Relaxed structures: amorphous Si83Ti17 oxide

A learned potential made each cell by melting and quenching, and DFT then relaxed it at 0 K.

A cell of the glass, with its volume free (O68Si28Ti6), relaxed in r2SCAN+rVV10:
102
Lattice="11.3151 0 0 0 11.3151 0 0 0 11.3151" pbc="T T T"
O 5.583 0.084 0.117
O 0.437 5.029 0.229
O 6.892 5.059 0.208
Si 2.073 8.817 0.292
Si 7.181 11.075 0.313
Si 9.801 1.297 0.375
O 3.237 9.941 0.468
O 8.223 0.981 0.696
O 2.462 7.355 0.856
O 1.723 2.713 1.2
Si 2.986 3.771 1.229
O 9.3 5.265 1.228
O 0.883 9.279 1.294
O 4.722 6.258 1.406
O 7.236 9.877 1.405
Si 7.756 5.618 1.486
Si 10.871 5.124 1.592
O 7.518 7.206 1.608
O 10.715 1.263 1.718
O 9.629 8.785 1.745
O 4.346 3.085 1.795
Si 3.227 6.495 1.996
Si 8.052 8.659 2.069
Si 0.488 2.353 2.248
O 2.551 5.018 2.189
O 11.31 6.513 2.284
Ti 11.219 8.298 2.426
O 11.097 3.798 2.53
O 3.529 0.852 2.749
O 7.203 4.749 2.704
Si 4.556 2.085 3.045
O 6.043 1.442 3.152
O 2.991 7.276 3.404
O 1.112 1.58 3.525
O 7.997 8.77 3.674
Si 2.366 0.606 3.826
O 2.252 10.305 4.043
O 0.553 8.242 4.169
Si 7.185 4.512 4.275
O 4.165 2.776 4.457
O 7.929 0.257 4.623
Si 6.838 1.461 4.587
Si 1.898 7.473 4.577
O 7.46 2.959 4.664
O 5.766 5.062 4.847
O 8.381 5.386 4.976
Ti 7.989 9.817 5.102
O 2.807 0.886 5.387
O 1.751 6.136 5.533
O 6.318 9.275 5.606
O 5.819 1.179 5.837
O 2.69 8.257 5.881
O 9.595 9.473 5.93
Ti 2.538 10.358 5.876
Ti 4.271 2.076 6.229
O 0.797 10.548 6.32
Si 5.406 5.079 6.443
Si 8.379 5.352 6.594
O 4.125 6.023 6.733
Si 2.708 6.745 6.735
O 4.177 10.398 6.757
O 4.988 3.602 6.912
Si 10.816 9.796 6.939
O 8.863 3.865 7.039
Si 5.534 9.553 6.985
O 6.831 5.58 7.1
O 9.325 6.476 7.263
O 0.209 8.515 7.625
O 3.276 1.7 7.8
O 5.015 8.196 7.754
O 6.785 10.086 7.928
O 10.166 10.696 8.106
O 2.026 6.84 8.193
O 9.944 1.861 8.479
Si 9.334 3.346 8.49
O 1.046 0.588 8.845
Si 9.376 6.985 8.81
O 8.828 8.509 8.826
O 10.553 4.332 8.939
Si 0.85 7.753 8.892
Si 10.749 0.551 9.018
Si 2.377 1.518 9.111
Si 7.527 9.377 9.2
Si 4.965 8.324 9.374
O 8.026 3.504 9.478
O 5.764 5.039 9.453
O 10.867 6.963 9.472
O 4.417 9.84 9.589
O 1.698 2.898 9.658
O 8.357 6.073 9.666
Si 7.297 4.881 9.916
O 6.499 8.322 9.915
O 4.166 7.147 10.102
O 1.529 8.649 10.066
O 7.827 10.555 10.238
O 3.29 0.829 10.287
Ti 0.231 3.729 10.316
O 10.385 0.276 10.576
Si 4.15 10.883 10.807
Ti 4.776 5.63 10.933
O 10.199 2.777 11.108
O 3.442 4.419 11.113

A cell of the glass, with its volume free (O68Si28Ti6), relaxed in r2SCAN+rVV10:
102
Lattice="11.3641 0 0 0 11.3641 0 0 0 11.3641" pbc="T T T"
O 7.18 4.208 0.216
Si 8.528 3.38 0.346
O 5.87 0.28 0.389
Ti 1.444 5.12 0.482
O 11.081 10.671 0.528
O 8.107 1.826 0.626
O 2.256 11.119 0.733
Si 10.792 9.109 0.842
Si 5.917 4.957 0.864
O 9.254 8.961 1.251
Si 7.018 0.852 1.359
O 1.882 6.612 1.422
O 4.987 3.857 1.636
O 9.372 3.967 1.631
O 0.773 4.049 1.796
O 6.404 6.159 1.782
O 3.678 1.57 2.05
O 7.732 10.942 1.99
O 0.308 8.608 2.108
Si 2.626 0.341 2.193
Si 8.452 9.614 2.509
O 6.233 1.671 2.559
Si 4.853 2.554 2.561
Si 1.159 7.364 2.641
Ti 10.681 4.251 2.808
O 1.287 0.977 2.857
O 7.596 8.379 3.094
O 3.178 10.459 3.081
O 4.695 7.588 3.185
O 0.131 6.209 3.359
Ti 6.433 7.026 3.396
O 10.846 2.747 3.739
O 9.425 10.184 3.695
O 2.003 7.827 3.91
O 5.738 10.39 3.983
Si 0.908 1.987 4.053
O 4.583 3.051 4.09
O 3.365 5.433 4.089
O 1.978 3.175 4.214
O 7.074 5.447 4.288
Si 4.12 10.326 4.401
Ti 3.602 7.234 4.526
O 9.656 5.378 4.583
Si 3.326 3.932 4.667
Si 10.772 6.569 4.826
O 10.423 8.112 4.821
Ti 5.972 0.529 4.985
O 4.124 0.457 5.115
O 7.332 1.793 5.101
Si 9.703 9.534 5.146
O 6.081 7.633 5.341
O 0.764 1.156 5.414
Si 8.187 5.278 5.42
O 3.835 9.069 5.394
O 8.334 9.168 5.893
O 10.558 10.532 6.082
O 0.226 6.28 6.161
O 9.727 1.718 6.266
Si 8.225 2.301 6.343
O 8.249 3.929 6.291
O 3.302 4.067 6.275
Si 7.346 7.964 6.311
Si 10.965 0.703 6.435
O 8.252 6.589 6.397
O 3.737 6.668 6.486
O 6.335 11.142 6.597
Ti 4.771 8.249 7.209
Si 3.262 5.315 7.307
O 6.558 8.439 7.63
O 7.601 1.767 7.76
Si 0.392 6.317 7.777
Si 6.359 0.724 7.913
O 0.197 0.834 7.929
O 4.985 1.602 7.881
O 1.808 5.572 7.986
O 3.789 9.494 8.176
O 0.503 7.828 8.391
O 4.219 4.856 8.501
O 10.499 5.523 8.455
O 2.466 2.107 8.574
O 4.621 7.352 8.85
Si 0.913 1.859 8.953
O 0.165 3.274 8.957
Si 3.951 1.782 9.109
O 6.4 11.204 9.268
Si 3.896 8.598 9.57
Si 10.628 4.409 9.65
Si 0.98 8.553 9.771
O 1.141 10.173 9.768
O 3.929 0.422 9.981
O 4.557 2.914 10.112
Si 4.137 4.479 10.057
O 2.478 8.059 10.179
O 9.361 3.654 10.334
Si 5.266 10.977 10.424
O 0.813 1.291 10.472
O 4.797 9.437 10.642
O 2.642 4.504 10.695
O 11.342 5.268 10.839
O 11.234 8.218 10.917
O 5.041 5.449 10.963
Si 1.016 11.174 11.055
